Relaxed structures from a DFT study of Si on P's site at the intrinsic stacking fault on (111) in GaP (F-43m)

They can include metastable forms, forms that only their symmetry keeps from distorting, and reference structures, such as a clean host or a free molecule. Many lattices were held, and may come from another functional. Learned potentials proposed many of the starting structures, and made any amorphous part.

A periodic cell with the fault and a point defect at one site (96 Ga, 95 P and 1 Si atoms, charge -1), relaxed in r2SCAN:
192
Lattice="11.5961 -6.695 0 0 13.3901 0 0 0 25.2799" pbc="T T T"
Ga 11.595 -6.692 -0.003
P 7.73 0.002 2.348
P 3.864 6.696 2.348
P 5.801 -3.348 2.351
P 9.663 -3.327 2.356
Si -0.001 0.002 2.35
P 3.881 -0.008 2.355
P 5.794 3.347 2.352
P 9.647 3.34 2.356
P 1.932 3.368 2.356
P -0.001 6.701 2.352
P 7.714 6.687 2.356
P 1.949 10.036 2.355
Ga 7.74 -4.467 3.127
Ga 1.92 -1.107 3.13
Ga 5.805 -1.114 3.13
Ga 9.659 -1.108 3.13
Ga 0 2.218 3.13
Ga 3.856 2.228 3.127
Ga 7.727 2.227 3.13
Ga 1.936 5.587 3.13
Ga 5.79 5.581 3.13
Ga 9.676 5.588 3.13
Ga 0 8.939 3.127
Ga 3.868 8.922 3.13
P 7.736 -4.466 5.502
P 1.951 -1.126 5.513
P 5.801 -1.119 5.505
P 9.666 -1.112 5.505
P 3.862 2.23 5.502
P 7.727 2.232 5.505
P 0.001 2.252 5.513
P 1.931 5.583 5.505
P 5.796 5.576 5.505
P 9.646 5.569 5.513
P 0 8.931 5.502
P 3.87 8.927 5.505
Ga 9.674 -5.585 6.282
Ga 3.868 -2.233 6.302
Ga 7.735 -2.233 6.287
Ga 1.924 1.11 6.282
Ga 5.795 1.114 6.287
Ga 9.663 1.12 6.287
Ga 0.001 4.465 6.302
Ga 3.863 4.462 6.287
Ga 7.73 4.462 6.302
Ga 1.934 7.815 6.287
Ga 5.802 7.809 6.287
Ga 0.001 11.169 6.282
P 9.664 -5.58 8.658
P 3.874 -2.237 8.671
P 7.734 -2.233 8.66
P 1.934 1.115 8.658
P 5.797 1.113 8.66
P 9.664 1.117 8.66
P 0.001 4.471 8.671
P 3.864 4.462 8.66
P 7.724 4.458 8.671
P 1.934 7.812 8.66
P 5.801 7.808 8.66
P 0.001 11.157 8.658
Ga 0.001 -0.001 9.449
Ga 5.805 -3.352 9.457
Ga 9.666 -3.349 9.452
Ga 3.864 -0.002 9.452
Ga 7.732 -0.001 9.451
Ga 1.932 3.346 9.452
Ga 5.794 3.343 9.457
Ga 9.664 3.349 9.452
Ga 0.001 6.701 9.457
Ga 3.867 6.694 9.45
Ga 7.734 6.693 9.452
Ga 1.934 10.044 9.452
P 5.801 -3.35 11.837
P 9.664 -3.348 11.833
P 0 -0.001 11.831
P 3.866 -0.001 11.833
P 7.731 -0.001 11.832
P 1.933 3.347 11.833
P 5.796 3.345 11.837
P 9.664 3.347 11.833
P 0.001 6.697 11.837
P 3.866 6.694 11.832
P 7.731 6.694 11.833
P 1.933 10.042 11.833
Ga 9.664 -5.58 12.629
Ga 3.866 -2.232 12.627
Ga 7.733 -2.232 12.63
Ga 1.932 1.115 12.628
Ga 5.798 1.113 12.63
Ga 9.663 1.116 12.63
Ga 0 4.463 12.627
Ga 3.864 4.463 12.63
Ga 7.731 4.463 12.627
Ga 1.934 7.811 12.63
Ga 5.799 7.809 12.63
Ga 0 11.158 12.628
P 9.664 -5.579 15.006
P 3.864 -2.23 15.004
P 7.731 -2.231 15.008
P 1.933 1.116 15.006
P 5.799 1.116 15.008
P 9.663 1.116 15.008
P 0 4.463 15.004
P 3.866 4.464 15.008
P 7.732 4.465 15.004
P 1.934 7.811 15.008
P 5.798 7.811 15.007
P 0 11.159 15.006
Ga 5.796 -3.346 15.797
Ga 9.664 -3.347 15.799
Ga 0 0.001 15.799
Ga 3.866 0.001 15.799
Ga 7.731 0.001 15.802
Ga 1.933 3.348 15.799
Ga 5.801 3.349 15.797
Ga 9.664 3.348 15.799
Ga 0 6.693 15.797
Ga 3.866 6.696 15.802
Ga 7.731 6.696 15.799
Ga 1.933 10.043 15.798
P 5.794 -3.344 18.159
P 9.663 -3.346 18.162
P 0 0.002 18.162
P 3.865 0.002 18.161
P 7.731 0.002 18.165
P 1.933 3.349 18.162
P 9.664 3.349 18.161
P 5.802 3.351 18.159
P 0 6.692 18.16
P 3.865 6.696 18.165
P 7.731 6.697 18.161
P 1.932 10.044 18.161
Ga 7.726 -4.459 18.948
Ga 3.87 2.236 18.948
Ga 0 8.923 18.948
Ga 1.933 -1.114 18.956
Ga 5.797 -1.113 18.956
Ga 9.663 -1.116 18.957
Ga 0 2.234 18.956
Ga 7.732 2.234 18.956
Ga 1.933 5.579 18.957
Ga 5.799 5.582 18.957
Ga 9.663 5.581 18.956
Ga 3.864 8.929 18.956
P 7.723 -4.456 21.307
P 1.931 -1.112 21.316
P 5.795 -1.112 21.319
P 9.663 -1.115 21.32
P -0.001 2.233 21.316
P 3.872 2.239 21.307
P 7.732 2.236 21.32
P 1.932 5.58 21.32
P 5.799 5.583 21.32
P 9.664 5.583 21.316
P -0.001 8.921 21.307
P 3.863 8.931 21.319
Ga 9.652 -5.57 22.105
Ga 3.861 -2.227 22.115
Ga 7.728 -2.229 22.112
Ga 1.942 1.125 22.105
Ga 5.798 1.121 22.112
Ga 9.664 1.117 22.112
Ga -0.001 4.462 22.115
Ga 3.867 4.466 22.112
Ga 7.734 4.469 22.115
Ga 1.931 7.812 22.112
Ga 5.797 7.816 22.112
Ga -0.001 11.149 22.105
P 9.661 -5.575 24.452
P 3.861 -2.227 24.477
P 7.73 -2.23 24.474
P 1.933 1.119 24.452
P 5.796 1.119 24.474
P 9.663 1.12 24.474
P -0.001 4.462 24.478
P 3.864 4.465 24.474
P 7.733 4.468 24.477
P 1.931 7.815 24.474
P 5.798 7.814 24.474
P -0.001 11.16 24.452
Ga 9.662 -3.355 25.27
Ga 5.794 -3.343 25.265
Ga 3.856 0.009 25.27
Ga 7.73 0.003 25.262
Ga 1.933 3.34 25.271
Ga 5.8 3.352 25.265
Ga 9.672 3.355 25.271
Ga -0.001 6.695 25.265
Ga 3.864 6.698 25.262
Ga 7.738 6.704 25.271
Ga 1.922 10.05 25.27

A periodic cell with the fault and a point defect at one site (96 Ga, 95 P and 1 Si atoms, charge -1), relaxed in r2SCAN:
192
Lattice="11.5961 -6.695 0 0 13.3901 0 0 0 25.2799" pbc="T T T"
P 5.801 -3.347 2.349
P 9.667 -3.349 2.346
P 7.732 -0.003 2.349
P 5.794 3.346 2.345
P 9.659 3.348 2.349
P 0.002 6.699 2.349
P 3.863 6.699 2.349
P 7.728 6.692 2.349
P 1.932 10.047 2.345
P 3.882 -0.01 2.358
P 1.932 3.368 2.358
P 11.578 6.685 2.357
Ga 7.733 -4.465 3.13
Ga 1.932 -1.105 3.126
Ga 5.8 -1.117 3.147
Ga 9.666 -1.117 3.13
Ga 0.008 2.227 3.126
Ga 3.856 2.227 3.126
Ga 7.727 2.23 3.13
Ga 1.932 5.582 3.147
Ga 5.795 5.578 3.13
Ga 9.661 5.579 3.147
Ga -0.001 8.931 3.13
Ga 3.865 8.931 3.13
P 7.732 -4.464 5.504
P 1.932 -1.115 5.503
P 5.805 -1.119 5.517
P 9.665 -1.116 5.504
P -0.001 2.233 5.503
P 3.865 2.233 5.503
P 7.729 2.231 5.504
P 1.932 5.588 5.517
P 5.796 5.579 5.504
P 9.656 5.576 5.517
P 0 8.93 5.504
P 3.865 8.93 5.504
Ga 9.665 -5.579 6.292
Ga 3.864 -2.229 6.292
Ga 7.736 -2.233 6.297
Ga 1.933 1.117 6.289
Ga 5.796 1.116 6.292
Ga 9.663 1.117 6.288
Ga 0.001 4.463 6.292
Ga 3.863 4.463 6.292
Ga 7.726 4.462 6.297
Ga 1.933 7.818 6.297
Ga 5.798 7.812 6.288
Ga 0 11.161 6.292
P 9.663 -5.577 8.661
P 3.865 -2.23 8.661
P 7.734 -2.232 8.665
P 1.933 1.117 8.659
P 5.798 1.117 8.662
P 9.663 1.117 8.658
P 0 4.464 8.662
P 3.866 4.465 8.662
P 7.728 4.463 8.665
P 1.933 7.816 8.665
P 5.798 7.812 8.658
P 0 11.16 8.661
Ga 5.798 -3.346 9.453
Ga 9.665 -3.347 9.458
Ga 0.001 0.002 9.453
Ga 3.865 0.002 9.454
Ga 7.731 0.002 9.454
Ga 1.933 3.349 9.454
Ga 5.797 3.348 9.459
Ga 9.664 3.349 9.454
Ga 0 6.697 9.453
Ga 3.866 6.697 9.454
Ga 7.731 6.697 9.454
Ga 1.933 10.046 9.458
P 5.798 -3.347 11.831
P 9.664 -3.346 11.835
P 0 0.001 11.832
P 3.866 0.001 11.832
P 7.732 0.002 11.832
P 1.933 3.349 11.833
P 5.798 3.349 11.835
P 9.664 3.348 11.832
P 0 6.696 11.831
P 3.867 6.696 11.832
P 7.731 6.697 11.832
P 1.933 10.044 11.835
Ga 9.663 -5.579 12.631
Ga 3.866 -2.23 12.63
Ga 7.73 -2.23 12.628
Ga 1.933 1.117 12.631
Ga 5.799 1.116 12.631
Ga 9.664 1.117 12.632
Ga 0.001 4.465 12.631
Ga 3.865 4.465 12.631
Ga 7.733 4.466 12.629
Ga 1.933 7.81 12.628
Ga 5.798 7.812 12.632
Ga 0 11.16 12.63
P 9.664 -5.578 15.005
P 3.866 -2.231 15.005
P 7.727 -2.228 15.002
P 1.934 1.117 15.006
P 5.799 1.117 15.005
P 9.664 1.117 15.007
P 0 4.464 15.005
P 3.867 4.464 15.005
P 7.736 4.467 15.002
P 1.934 7.807 15.002
P 5.799 7.812 15.007
P 0.001 11.159 15.005
Ga 5.798 -3.346 15.802
Ga 9.659 -3.344 15.794
Ga 0 0.001 15.801
Ga 3.867 0.001 15.801
Ga 7.731 0.002 15.802
Ga 1.934 3.349 15.802
Ga 9.666 3.349 15.802
Ga 5.804 3.352 15.794
Ga 0.001 6.694 15.802
Ga 3.867 6.695 15.802
Ga 7.733 6.697 15.802
Ga 1.934 10.038 15.794
P 5.797 -3.347 18.164
P 9.657 -3.343 18.152
P 0.002 0.001 18.161
P 3.865 0.001 18.161
P 7.73 0.001 18.164
P 1.933 3.346 18.161
P 9.666 3.348 18.164
P 5.806 3.352 18.152
P 0.001 6.693 18.164
P 3.866 6.693 18.164
P 7.733 6.696 18.164
P 1.933 10.034 18.151
Ga 11.587 -4.457 18.949
Ga 3.876 2.237 18.949
Ga 1.934 12.262 18.949
Ga 7.731 -4.461 18.956
Ga 5.796 -1.114 18.96
Ga 9.662 -1.116 18.956
Ga 7.732 2.234 18.956
Ga 1.933 5.575 18.96
Ga 5.801 5.579 18.956
Ga 9.667 5.581 18.959
Ga 0.002 8.925 18.956
Ga 3.865 8.925 18.956
P 7.732 -4.464 21.319
P 1.933 -1.117 21.297
P 5.795 -1.114 21.322
P 9.664 -1.117 21.319
P -0.001 2.232 21.297
P 3.866 2.232 21.297
P 7.73 2.232 21.319
P 1.933 5.574 21.322
P 5.798 5.577 21.319
P 9.668 5.581 21.322
P 0.001 8.927 21.319
P 3.865 8.927 21.319
Ga 9.672 -5.573 22.115
Ga 3.856 -2.227 22.116
Ga 7.729 -2.23 22.109
Ga 1.933 1.116 22.123
Ga 5.79 1.121 22.115
Ga 9.663 1.116 22.107
Ga -0.001 4.452 22.116
Ga 3.866 4.453 22.115
Ga 7.734 4.465 22.109
Ga 1.933 7.807 22.109
Ga 5.798 7.81 22.107
Ga 0.01 11.162 22.115
P 3.882 -2.24 24.481
P 7.735 -2.234 24.475
Si 1.932 1.116 24.475
P 5.814 1.105 24.48
P 9.663 1.116 24.472
P 0.001 4.482 24.481
P 3.864 4.482 24.48
P 7.727 4.461 24.475
P 11.579 4.454 24.48
P 1.933 7.816 24.475
P 5.798 7.81 24.472
P 9.647 7.801 24.48
Ga 5.789 3.342 25.25
Ga 9.673 -3.353 25.251
Ga 0.013 0.007 25.254
Ga 3.852 0.008 25.255
Ga 7.738 0 25.255
Ga 11.592 0.007 25.254
Ga 1.933 3.332 25.255
Ga 9.66 3.341 25.254
Ga 3.869 6.701 25.255
Ga 7.723 6.695 25.254
Ga 5.802 10.036 25.254
Ga 1.933 10.054 25.25
